Relaxed structures from a DFT study of N on O's site in amorphous In-Ga-Zn oxide (In:Ga:Zn = 1:2:1)

They can include metastable forms and reference structures, such as a clean host or a free molecule. Learned potentials proposed many of the starting structures, and made any amorphous part.

A periodic cell (Ga36In18NO98Zn18, charge +1), relaxed in r2SCAN:
171
Lattice="12.9293 0 0 0 12.9293 0 0 0 12.9293" pbc="T T T"
O 7.916 0.742 0.013
O 11.41 5.978 0.014
Zn 4.982 2.223 0.073
O 6.206 11.231 0.206
In 5.584 5.301 0.397
Zn 12.552 7.505 0.482
Ga 4.745 12.407 0.465
Ga 2.454 10.695 0.573
In 9.41 5.899 0.652
O 4.484 7.382 0.711
Ga 7.899 11.964 0.726
O 0.916 4.045 0.778
In 5.359 9.322 0.888
O 11.434 9.048 1
O 0.687 0.627 1.058
O 3.676 4.653 1.074
Ga 12.029 1.535 1.287
O 10.318 0.962 1.421
O 9.153 7.893 1.362
O 5.065 0.94 1.531
O 1.142 7.898 1.49
In 2.691 6.622 1.612
O 4.033 10.895 1.604
O 1.201 10.803 1.889
O 6.083 4.901 2.41
O 7.551 2.317 2.457
O 9.166 4.985 2.515
O 7.773 12.447 2.54
Ga 0.818 12.492 2.533
Ga 0.904 3.646 2.65
Ga 10.525 8.835 2.619
Zn 7.83 8.222 2.704
O 6.045 8.779 2.745
O 12.382 2.502 2.814
Zn 0.611 9.18 2.799
Zn 9.148 1.282 2.875
Ga 6.211 1.079 3.044
Ga 7.619 4.065 2.979
O 9.016 9.786 3.086
O 2.49 2.923 3.29
In 4.217 4.353 3.314
O 3.232 6.146 3.547
O 11.014 7.206 3.525
Zn 3.684 11.492 3.45
O 12.238 12.773 3.51
O 0.447 5.106 3.63
O 4.969 2.478 3.829
O 11.84 9.626 3.805
O 2.172 12.813 3.76
Ga 8.296 11.219 3.9
Ga 9.673 6.001 3.968
O 4.749 0.036 4.076
Ga 3.331 1.433 4.104
O 8.263 7.139 4.276
Ga 11.882 1.579 4.47
O 10.046 1.767 4.535
O 1.008 8.141 4.462
Ga 5.607 9.324 4.451
O 3.858 9.882 4.455
O 6.685 10.806 4.729
O 7.086 1.046 4.834
O 7.69 4.134 4.833
Ga 12.098 7.904 4.915
In 11.634 11.354 4.976
O 9.589 11.918 4.989
Zn 12.035 4.675 5.056
In 1.722 6.032 5.051
O 10.183 4.988 5.385
O 12.72 2.945 5.466
In 6.115 2.954 5.521
O 4.808 4.639 5.617
In 2.361 9.239 5.684
Zn 1.315 12.684 5.717
O 0.897 10.754 5.844
In 5.922 12.461 5.832
O 2.498 1.427 5.936
N 5.941 8.055 5.865
O 12.364 0.446 5.997
In 8.87 0.789 5.975
O 12.694 6.329 5.981
Zn 4.822 6.498 6.048
Ga 7.827 7.562 5.964
O 2.963 7.287 6.267
Ga 8.704 4.378 6.42
O 11.13 8.382 6.412
Ga 1.273 2.837 6.495
O 2.137 4.423 6.457
O 5.009 1.609 6.887
O 8.421 9.037 6.941
O 8.065 6.076 7.044
O 4.287 11.899 6.956
O 5.58 8.78 7.134
O 11.471 11.299 7.12
O 7.627 12.408 7.056
O 7.452 2.905 7.196
Ga 3.499 0.568 7.429
Zn 3.806 4.414 7.371
Ga 11.458 0.19 7.616
In 10.226 9.768 7.737
O 9.945 1.234 7.762
In 12.122 7.121 7.836
O 1.76 12.519 7.807
O 2.612 9.401 7.88
In 0.653 10.689 8.019
O 9.557 4.271 8.137
O 4.308 6.173 8.21
Ga 2.887 7.456 8.191
Ga 7.096 9.013 8.22
Zn 4.402 10.434 8.168
Ga 6.091 2.235 8.284
O 0.969 2.488 8.29
O 1.146 6.789 8.592
O 12.131 9.178 8.719
Ga 8.788 6.018 8.773
Ga 7.612 11.978 8.812
Ga 9.734 2.668 9.014
O 4.873 3.535 8.968
O 6.372 10.507 8.954
Ga 1.211 0.82 9.111
O 9.312 11.052 9.102
O 6.434 0.71 9.182
O 10.526 6.696 9.193
O 12.391 12.899 9.159
O 3.212 1.094 9.287
O 7.754 7.72 9.299
Zn 5.475 5.364 9.571
Zn 0.138 3.571 9.703
O 11.372 2.553 9.834
O 7.555 5.269 10.035
O 4.06 10.865 10.116
Zn 3.36 2.894 10.167
O 3.055 7.929 10.175
O 1.019 10.42 10.231
O 8.47 2.486 10.465
Ga 12.387 9.455 10.543
O 1.966 4.202 10.636
In 1.254 6.288 10.583
Ga 2.687 9.737 10.573
Zn 3.835 12.707 10.584
O 12.365 5.131 10.688
O 7.689 11.938 10.74
Ga 11.9 1.029 10.768
O 0.836 1.182 10.91
Ga 11.107 6.594 11.018
Zn 6.196 10.592 11.011
Ga 9.585 11.434 10.994
In 7.017 1.004 11.123
O 10.379 0.173 11.328
O 5.187 6.181 11.298
In 7.293 7.297 11.255
O 12.639 7.77 11.284
O 10.872 10.06 11.304
Ga 7.824 4.096 11.475
O 9.552 7.52 11.707
O 5.116 0.514 11.797
Ga 3.888 7.413 11.82
O 5.984 8.843 11.817
O 3.2 2.519 12.213
O 6.202 3.446 12.15
O 2.387 6.233 12.331
O 2.961 9.342 12.379
Zn 1.885 1.052 12.535
O 11.778 2.318 12.524
O 9.334 3.97 12.533
Zn 12.198 4.218 12.542
In 9.642 1.87 12.566
Ga 2.415 4.208 12.602
O 2.942 12.268 12.581
O 7.489 5.879 12.749
Ga 9.957 9.097 12.779
O 8.964 10.713 12.781

A periodic cell (Ga36In18NO98Zn18, charge +1), relaxed in HSE06:
171
Lattice="12.9293 0 0 0 12.9293 0 0 0 12.9293" pbc="T T T"
O 11.387 5.982 0.009
Zn 4.983 2.223 0.057
O 6.226 11.245 0.218
In 5.586 5.313 0.392
Zn 12.544 7.511 0.471
Ga 4.769 12.414 0.464
Ga 2.478 10.704 0.57
In 9.4 5.897 0.656
O 4.465 7.41 0.702
Ga 7.923 11.974 0.72
O 0.919 4.052 0.793
In 5.383 9.326 0.891
O 11.428 9.048 1.006
O 0.676 0.608 1.052
O 3.676 4.68 1.06
Ga 12.036 1.539 1.279
O 10.325 0.986 1.411
O 9.159 7.887 1.363
O 5.08 0.945 1.528
O 1.129 7.861 1.504
In 2.698 6.626 1.609
O 4.055 10.892 1.594
O 1.23 10.799 1.89
O 6.067 4.89 2.402
O 7.54 2.319 2.475
O 9.145 4.998 2.517
O 7.823 12.438 2.533
Ga 0.819 12.483 2.528
Ga 10.524 8.824 2.621
Ga 0.904 3.647 2.663
Zn 7.837 8.206 2.716
O 6.052 8.781 2.746
O 12.404 2.478 2.817
Zn 0.608 9.172 2.789
Zn 9.134 1.262 2.86
Ga 7.606 4.068 2.985
Ga 6.186 1.115 3.059
O 9.021 9.765 3.103
O 2.498 2.927 3.285
In 4.214 4.357 3.313
Zn 3.69 11.495 3.444
O 3.205 6.125 3.537
O 11.006 7.206 3.541
O 12.247 12.753 3.514
O 0.435 5.086 3.657
O 4.956 2.489 3.847
O 11.84 9.62 3.807
O 2.172 12.815 3.751
Ga 8.301 11.208 3.89
Ga 9.668 5.997 3.973
O 4.743 0.051 4.077
Ga 3.318 1.436 4.112
O 8.261 7.131 4.291
Ga 11.879 1.568 4.466
O 10.045 1.73 4.525
O 1.002 8.137 4.467
Ga 5.612 9.329 4.451
O 3.863 9.889 4.466
O 6.681 10.818 4.712
O 7.075 1.051 4.845
O 7.676 4.129 4.835
Ga 12.097 7.902 4.921
In 11.628 11.348 4.966
O 9.587 11.894 4.994
Zn 12.027 4.665 5.092
In 1.708 6.026 5.051
O 10.165 4.972 5.38
O 12.707 2.928 5.479
In 6.104 2.963 5.533
O 4.811 4.654 5.614
In 2.363 9.226 5.672
Zn 1.31 12.673 5.714
In 5.923 12.463 5.822
O 2.49 1.422 5.936
N 5.946 8.078 5.884
O 0.91 10.738 5.852
O 12.363 0.436 5.986
In 8.871 0.763 5.957
O 12.688 6.331 5.996
Ga 7.826 7.564 5.973
Zn 4.815 6.516 6.056
O 2.947 7.281 6.262
O 2.13 4.415 6.444
Ga 8.683 4.385 6.423
O 11.14 8.386 6.419
Ga 1.267 2.832 6.495
O 4.99 1.631 6.897
O 8.434 9.024 6.96
O 4.31 11.914 6.966
O 7.62 12.412 7.048
O 8.066 6.083 7.051
O 5.607 8.785 7.132
O 11.476 11.298 7.102
O 7.413 2.943 7.206
Ga 3.497 0.57 7.428
Zn 3.803 4.426 7.36
Ga 11.455 0.188 7.598
O 9.941 1.231 7.739
In 10.235 9.779 7.722
In 12.114 7.129 7.841
O 1.758 12.512 7.803
O 2.614 9.389 7.863
In 0.668 10.675 8.005
O 9.538 4.262 8.135
O 4.29 6.181 8.211
Ga 2.868 7.453 8.189
Ga 7.109 9.008 8.233
Zn 4.41 10.435 8.165
Ga 6.073 2.245 8.291
O 0.975 2.488 8.291
O 1.131 6.793 8.604
O 12.129 9.185 8.71
Ga 8.783 6.009 8.78
Ga 7.621 11.973 8.8
Ga 9.726 2.661 9.003
O 4.858 3.541 8.983
O 6.392 10.501 8.967
Ga 1.208 0.816 9.1
O 9.323 11.051 9.091
O 12.385 12.916 9.139
O 6.458 0.724 9.177
O 10.53 6.676 9.193
O 3.207 1.082 9.286
O 7.743 7.706 9.309
Zn 5.458 5.372 9.583
Zn 0.126 3.568 9.703
O 11.362 2.55 9.825
O 7.557 5.269 10.049
O 4.051 10.86 10.1
Zn 3.343 2.886 10.171
O 3.045 7.932 10.176
O 1.018 10.409 10.204
O 8.471 2.485 10.466
Ga 12.388 9.453 10.53
In 1.239 6.277 10.582
Ga 2.685 9.738 10.564
Zn 3.858 12.701 10.582
Ga 11.899 1.028 10.747
O 1.954 4.202 10.652
O 12.362 5.135 10.695
O 7.717 11.942 10.726
O 0.829 1.162 10.9
Ga 11.102 6.599 11.019
Zn 6.257 10.584 11.025
Ga 9.608 11.438 10.986
In 7.043 0.987 11.112
O 10.391 0.177 11.325
O 5.186 6.212 11.304
In 7.304 7.297 11.264
O 12.633 7.771 11.275
O 10.888 10.068 11.305
Ga 7.816 4.089 11.476
O 9.555 7.538 11.701
O 5.142 0.52 11.791
Ga 3.851 7.403 11.823
O 6.065 8.863 11.861
O 3.19 2.519 12.221
O 6.191 3.481 12.167
O 2.368 6.235 12.323
O 2.939 9.35 12.367
Zn 1.877 1.04 12.529
O 11.781 2.332 12.525
O 9.311 3.964 12.546
In 9.656 1.879 12.561
Ga 2.41 4.207 12.609
Zn 12.203 4.231 12.555
O 2.967 12.276 12.587
O 7.485 5.9 12.761
Ga 9.961 9.102 12.777
O 8.979 10.721 12.771
O 7.94 0.746 12.924

A periodic cell (Ga36In18O99Zn18), relaxed in r2SCAN:
171
Lattice="12.9293 0 0 0 12.9293 0 0 0 12.9293" pbc="T T T"
O 7.37 6.409 0.139
In 5.626 5.311 0.297
O 6.176 11.207 0.254
Zn 12.438 7.443 0.372
Ga 4.739 12.447 0.484
In 9.288 5.778 0.593
O 0.87 4.089 0.719
O 4.431 7.429 0.681
Ga 2.466 10.76 0.702
Ga 7.88 11.936 0.683
In 5.321 9.307 0.929
O 0.661 0.637 1.041
O 3.665 4.704 1.022
O 11.512 9.094 1.047
Ga 12.002 1.548 1.241
O 10.302 0.921 1.387
O 1.015 7.782 1.447
O 9.316 7.813 1.372
O 5.078 1.005 1.511
In 2.658 6.629 1.514
O 4.057 10.855 1.73
O 1.187 10.801 1.986
O 6.097 4.815 2.321
O 7.558 2.238 2.477
O 9.202 4.917 2.487
O 7.809 12.41 2.494
Ga 0.787 12.521 2.543
Ga 0.877 3.636 2.59
Zn 7.852 8.128 2.558
Ga 10.528 8.752 2.618
Zn 0.494 9.129 2.692
O 12.357 2.484 2.789
O 6.072 8.695 2.77
Zn 9.155 1.199 2.878
Ga 7.639 4.012 2.905
Ga 6.156 1.108 3.049
O 9.011 9.766 2.958
O 2.489 2.919 3.195
In 4.23 4.378 3.224
O 3.235 6.175 3.468
O 11.104 7.133 3.504
Zn 3.677 11.469 3.521
O 12.197 12.738 3.523
O 0.469 5.079 3.611
O 11.801 9.579 3.838
Ga 8.354 11.186 3.828
O 2.16 12.816 3.78
O 4.942 2.498 3.859
Ga 9.732 5.947 3.902
O 4.747 0.037 4.09
Ga 3.301 1.452 4.061
O 8.395 7.175 4.227
O 1.033 8.139 4.409
Ga 11.833 1.513 4.456
Ga 5.706 9.257 4.475
O 10.001 1.712 4.552
O 4.006 9.946 4.685
O 6.78 10.732 4.731
O 7.728 4.136 4.752
O 7.04 1.003 4.883
Ga 12.125 7.87 4.906
Zn 12.076 4.665 5.017
In 1.773 6.055 4.99
In 11.606 11.298 5.032
O 9.55 11.906 4.994
O 10.227 4.955 5.338
O 12.647 2.887 5.433
In 6.175 2.991 5.495
O 4.883 4.791 5.515
In 2.322 9.247 5.646
O 6.143 8.026 5.836
In 5.972 12.342 5.783
Zn 1.339 12.683 5.789
O 2.493 1.48 5.905
Ga 8.026 7.487 5.942
O 0.847 10.747 5.858
O 12.333 0.351 6.011
In 8.809 0.765 6.035
O 12.775 6.309 5.975
Zn 4.842 6.585 6.103
O 2.1 4.4 6.32
O 2.988 7.311 6.309
Ga 8.766 4.307 6.364
O 11.136 8.293 6.396
Ga 1.191 2.84 6.455
O 4.852 2.314 7.014
Zn 3.809 4.113 7.046
O 8.076 5.972 6.998
O 7.56 2.869 7.108
O 4.423 12.277 7.106
O 8.275 8.814 7.19
O 11.297 11.168 7.165
O 7.546 12.379 7.2
Ga 3.621 0.959 7.398
Ga 11.412 0.062 7.611
O 9.947 1.15 7.758
In 12.244 7.079 7.842
O 2.695 9.572 7.79
O 1.783 12.515 7.802
In 10.221 9.425 7.877
Ga 6.534 8.323 8.045
O 9.685 4.218 8.069
O 4.91 7.191 8.136
In 0.617 10.758 8.055
O 0.86 2.486 8.225
Zn 4.25 10.722 8.208
Ga 3.012 7.729 8.252
Ga 6.163 2.984 8.502
O 6.119 10.056 8.467
O 1.328 6.885 8.62
Ga 7.597 11.254 8.604
O 12.254 9.154 8.729
Ga 8.744 5.807 8.806
Ga 9.803 2.617 8.949
O 4.489 4.114 8.867
O 10.466 6.957 8.962
Ga 1.199 0.828 9.072
O 12.394 12.808 9.13
O 3.101 1.341 9.183
O 7.369 7.226 9.3
O 9.271 10.681 9.25
O 5.863 1.418 9.377
O 7.072 4.42 9.411
Zn 5.539 5.727 9.433
Zn 0.067 3.595 9.641
O 11.413 2.482 9.797
Zn 3.295 3.141 10.079
Zn 4.3 0.24 10.196
O 3.195 8.192 10.171
O 1.095 10.468 10.227
O 4.126 11.16 10.161
O 8.622 2.357 10.429
O 7.296 11.807 10.353
O 12.214 5.199 10.491
In 1.137 6.311 10.595
Ga 12.511 9.43 10.566
Ga 11.899 0.972 10.747
O 1.752 4.204 10.674
O 9.039 5.512 10.668
Ga 2.786 9.968 10.683
Ga 10.748 6.502 10.848
In 7.103 0.881 10.878
O 0.821 1.103 10.894
Ga 9.721 11.359 10.969
Zn 5.927 10.665 11.078
O 10.331 0.15 11.237
Ga 7.874 4.014 11.161
O 5.249 6.233 11.259
In 7.437 7.5 11.343
O 12.599 7.748 11.284
O 11.142 10.236 11.418
O 9.549 7.93 11.554
Ga 3.988 7.487 11.747
O 5.207 0.484 11.833
O 5.86 8.884 11.777
O 3.234 2.568 12.123
O 6.229 3.582 12.085
O 2.445 6.27 12.205
Zn 12.16 4.247 12.413
O 2.988 9.481 12.448
Zn 1.93 1.052 12.485
O 11.707 2.345 12.487
In 9.573 1.856 12.566
Ga 2.406 4.22 12.571
O 8.942 10.73 12.639
O 7.909 0.616 12.746
O 8.944 3.824 12.732
O 11.235 5.949 12.781
Ga 10.091 9.203 12.781
O 2.94 12.343 12.815
Zn 5.09 2.237 12.851

A periodic cell (Ga36In18NO98Zn18, net moment 1 μB), relaxed in r2SCAN:
171
Lattice="12.9293 0 0 0 12.9293 0 0 0 12.9293" pbc="T T T"
Zn 5.058 2.242 0.039
O 11.418 5.952 0
O 7.419 6.316 0.14
O 6.198 11.248 0.161
Zn 12.577 7.498 0.441
In 5.636 5.369 0.472
Ga 4.758 12.441 0.45
In 9.396 5.913 0.615
Ga 2.433 10.778 0.575
O 0.943 4.024 0.749
O 4.466 7.43 0.7
Ga 7.898 11.942 0.715
In 5.318 9.372 0.803
O 0.662 0.629 1.037
O 11.519 9.072 1.006
O 3.664 4.717 1.105
Ga 12.005 1.538 1.275
O 10.296 0.961 1.415
O 9.281 7.915 1.393
O 5.083 0.963 1.52
O 1.121 7.833 1.547
In 2.724 6.65 1.584
O 4.024 10.956 1.591
O 1.19 10.817 1.904
O 7.538 2.322 2.463
O 6.051 4.891 2.483
O 9.162 4.969 2.49
Ga 0.793 12.51 2.529
O 7.77 12.452 2.521
Ga 0.884 3.634 2.615
Ga 10.555 8.825 2.609
O 6.12 8.898 2.613
Zn 7.864 8.218 2.653
O 12.356 2.508 2.796
Zn 0.591 9.178 2.79
Zn 9.124 1.268 2.871
Ga 7.614 4.068 3
Ga 6.197 1.082 3.053
O 9.048 9.789 3.101
O 2.464 2.877 3.245
In 4.152 4.27 3.242
Zn 3.646 11.486 3.449
O 11.069 7.186 3.512
O 12.205 12.788 3.487
O 0.446 5.102 3.587
O 3.316 6.19 3.589
O 4.94 2.443 3.845
O 11.838 9.616 3.825
O 2.146 12.817 3.753
Ga 9.719 5.982 3.929
Ga 8.309 11.228 3.879
O 4.726 0.01 4.087
Ga 3.315 1.404 4.111
O 8.36 7.163 4.24
Ga 5.631 9.383 4.325
O 3.846 9.848 4.41
Ga 11.847 1.567 4.459
O 10.018 1.8 4.519
O 0.992 8.154 4.493
O 6.686 10.838 4.697
O 7.046 1.06 4.835
O 7.651 4.141 4.853
Ga 12.051 7.921 4.941
O 9.599 11.97 4.936
In 1.642 6.093 5.008
In 11.627 11.359 4.968
Zn 12.041 4.66 5.055
Zn 4.652 6.579 5.177
O 12.693 2.917 5.444
O 10.177 4.945 5.351
N 6.007 7.859 5.368
O 4.754 4.657 5.494
In 6.063 2.972 5.551
In 2.365 9.233 5.7
Zn 1.294 12.682 5.734
O 0.87 10.767 5.789
In 5.923 12.454 5.844
O 2.497 1.418 5.934
Ga 7.8 7.513 5.924
O 12.324 0.421 5.993
In 8.844 0.825 5.96
O 12.644 6.34 5.967
O 3.049 7.221 6.238
O 2.033 4.42 6.279
Ga 8.703 4.373 6.413
O 11.029 8.332 6.432
Ga 1.251 2.813 6.471
O 4.999 1.646 6.954
O 8.188 8.988 6.989
O 4.294 11.899 6.981
O 7.679 12.348 6.979
Zn 3.658 4.836 7.101
O 8.07 6.065 7.051
O 11.417 11.238 7.094
O 7.485 2.838 7.165
Ga 3.496 0.568 7.447
Ga 11.411 0.115 7.611
O 9.944 1.222 7.748
In 10.101 9.714 7.713
O 2.465 9.439 7.821
O 1.736 12.518 7.796
In 12.179 7.147 7.864
O 4.99 8.521 7.884
In 0.627 10.656 7.992
O 9.535 4.262 8.14
Ga 3.248 7.579 8.182
Ga 6.78 8.795 8.24
Zn 4.376 10.397 8.177
Ga 6.18 2.157 8.327
O 0.946 2.486 8.261
O 1.223 6.871 8.521
O 4.03 5.882 8.576
O 12.074 9.188 8.715
Ga 7.676 11.882 8.742
Ga 8.799 6.037 8.79
O 6.434 10.486 8.877
Ga 9.753 2.652 8.979
O 6.547 0.56 9.108
Ga 1.189 0.823 9.098
O 9.414 11.127 9.071
O 10.554 6.67 9.193
O 12.367 12.901 9.152
O 3.18 1.095 9.292
O 7.777 7.712 9.333
O 5.226 3.286 9.424
Zn 0.171 3.558 9.71
Zn 5.443 5.19 9.683
O 11.364 2.569 9.844
O 7.615 5.288 10.119
O 4.054 10.896 10.123
Zn 3.46 2.888 10.187
O 3.098 7.994 10.191
O 1.005 10.433 10.224
O 8.45 2.407 10.419
In 1.38 6.276 10.457
Ga 12.392 9.439 10.528
O 2.006 4.151 10.62
Ga 2.672 9.77 10.607
Zn 3.793 12.73 10.607
O 12.444 5.14 10.673
O 7.713 11.793 10.742
Ga 11.876 1.027 10.754
O 0.809 1.199 10.905
Zn 6.117 10.544 10.877
Ga 11.157 6.584 11.008
Ga 9.604 11.41 11.003
In 7.057 0.832 11.061
O 10.362 0.176 11.337
O 5.255 6.147 11.342
In 7.287 7.284 11.277
O 12.68 7.763 11.271
O 10.889 10.056 11.316
Ga 7.796 3.944 11.362
O 9.601 7.513 11.716
O 5.822 8.817 11.715
O 5.133 0.552 11.768
Ga 3.991 7.436 11.766
O 3.238 2.543 12.263
O 6.263 3.572 12.324
O 2.437 6.232 12.268
O 2.914 9.412 12.416
Zn 1.874 1.128 12.537
O 11.739 2.346 12.528
O 9.23 3.994 12.509
Zn 12.25 4.227 12.513
In 9.617 1.885 12.579
Ga 2.445 4.241 12.574
O 2.94 12.341 12.574
Ga 10.013 9.088 12.797
O 9.004 10.702 12.826
O 7.905 0.726 12.914

A periodic cell (Ga36In18NO98Zn18, net moment 1 μB), relaxed in HSE06:
171
Lattice="12.9293 0 0 0 12.9293 0 0 0 12.9293" pbc="T T T"
Zn 5.054 2.239 0.028
O 7.426 6.286 0.119
O 6.216 11.258 0.177
Zn 12.574 7.506 0.43
In 5.639 5.366 0.463
Ga 4.779 12.445 0.454
In 9.392 5.909 0.62
Ga 2.451 10.786 0.576
O 4.453 7.45 0.688
Ga 7.919 11.947 0.707
O 0.943 4.038 0.764
In 5.339 9.375 0.799
O 0.655 0.611 1.035
O 11.509 9.067 1.012
O 3.665 4.739 1.095
Ga 12.015 1.545 1.266
O 10.308 0.984 1.403
O 9.277 7.905 1.389
O 5.098 0.964 1.521
In 2.734 6.657 1.581
O 1.112 7.799 1.561
O 4.043 10.951 1.584
O 1.216 10.815 1.911
O 7.526 2.322 2.482
O 6.038 4.879 2.47
O 9.143 4.979 2.493
O 7.824 12.438 2.513
Ga 0.79 12.502 2.527
Ga 0.883 3.639 2.628
Ga 10.551 8.809 2.611
O 6.122 8.892 2.606
Zn 7.867 8.201 2.668
Zn 9.11 1.245 2.848
O 12.381 2.485 2.798
Zn 0.588 9.168 2.783
Ga 7.603 4.069 3.006
Ga 6.171 1.117 3.072
O 9.05 9.761 3.118
O 2.47 2.89 3.244
In 4.15 4.278 3.24
Zn 3.646 11.494 3.442
O 11.057 7.183 3.528
O 12.211 12.766 3.495
O 0.435 5.089 3.614
O 3.298 6.182 3.579
O 2.143 12.824 3.748
O 11.838 9.607 3.827
O 4.927 2.456 3.862
Ga 9.712 5.974 3.936
Ga 8.317 11.212 3.867
O 4.719 0.025 4.09
Ga 3.302 1.412 4.119
O 8.355 7.148 4.255
Ga 5.629 9.393 4.31
O 3.849 9.862 4.423
Ga 11.845 1.555 4.454
O 10.017 1.755 4.504
O 0.988 8.152 4.504
O 6.682 10.847 4.676
O 7.035 1.064 4.849
O 7.635 4.137 4.855
Ga 12.047 7.918 4.947
O 9.598 11.934 4.946
In 1.629 6.096 5.01
In 11.627 11.348 4.964
Zn 12.033 4.655 5.091
Zn 4.642 6.583 5.169
O 10.159 4.926 5.348
N 6.012 7.868 5.352
O 12.68 2.903 5.454
O 4.747 4.663 5.487
In 6.05 2.982 5.565
In 2.366 9.225 5.694
Zn 1.289 12.675 5.736
O 0.877 10.753 5.8
In 5.925 12.452 5.832
In 8.85 0.787 5.937
O 2.489 1.421 5.935
Ga 7.802 7.517 5.932
O 12.324 0.412 5.984
O 12.637 6.346 5.981
O 3.044 7.22 6.235
O 2.015 4.423 6.276
Ga 8.68 4.379 6.419
O 11.037 8.339 6.442
Ga 1.242 2.813 6.47
O 4.98 1.674 6.969
O 8.194 8.981 7.002
O 4.316 11.919 6.99
O 7.668 12.353 6.973
Zn 3.641 4.851 7.088
O 8.072 6.073 7.057
O 11.416 11.241 7.081
O 7.44 2.891 7.181
Ga 3.497 0.575 7.446
Ga 11.409 0.116 7.595
O 9.937 1.221 7.723
In 10.108 9.727 7.701
O 2.476 9.432 7.806
O 1.737 12.513 7.793
In 12.172 7.156 7.871
O 5.003 8.534 7.884
In 0.645 10.643 7.983
O 9.522 4.256 8.138
Ga 3.278 7.595 8.182
Zn 4.388 10.407 8.183
Ga 6.162 2.173 8.338
O 0.952 2.488 8.261
Ga 6.788 8.8 8.252
O 1.197 6.876 8.54
O 4.035 5.894 8.563
O 12.076 9.2 8.706
Ga 7.682 11.888 8.736
Ga 8.795 6.031 8.796
O 6.449 10.49 8.884
Ga 9.745 2.646 8.968
O 6.581 0.585 9.108
Ga 1.187 0.821 9.087
O 9.413 11.121 9.063
O 12.364 12.916 9.13
O 10.554 6.658 9.194
O 3.175 1.083 9.293
O 7.759 7.697 9.34
O 5.21 3.29 9.443
Zn 0.156 3.558 9.707
Zn 5.436 5.196 9.687
O 11.356 2.561 9.831
O 7.623 5.284 10.13
O 4.056 10.895 10.127
Zn 3.444 2.878 10.195
O 3.11 8.001 10.19
O 1.011 10.421 10.202
O 8.458 2.412 10.427
In 1.365 6.265 10.454
Ga 12.393 9.441 10.517
O 1.996 4.151 10.633
Ga 2.676 9.771 10.606
Zn 3.809 12.728 10.613
Ga 11.878 1.02 10.731
O 12.439 5.144 10.679
O 7.731 11.802 10.734
O 0.806 1.175 10.895
Zn 6.148 10.541 10.881
Ga 11.151 6.591 11.009
Ga 9.617 11.412 10.996
In 7.077 0.83 11.059
O 10.376 0.175 11.332
O 5.254 6.16 11.348
In 7.291 7.283 11.282
O 12.67 7.767 11.266
O 10.902 10.064 11.314
Ga 7.801 3.946 11.374
O 9.599 7.528 11.71
O 5.877 8.831 11.741
O 5.157 0.553 11.767
Ga 3.966 7.417 11.767
O 3.226 2.544 12.272
O 6.263 3.578 12.329
O 2.427 6.234 12.254
O 2.888 9.42 12.41
Zn 1.865 1.114 12.532
O 11.75 2.356 12.526
O 9.229 3.983 12.523
Zn 12.249 4.24 12.523
In 9.636 1.888 12.568
Ga 2.437 4.242 12.58
O 2.962 12.347 12.585
Ga 10.014 9.09 12.793
O 9.015 10.704 12.815
O 7.933 0.726 12.899
O 11.399 5.96 12.924
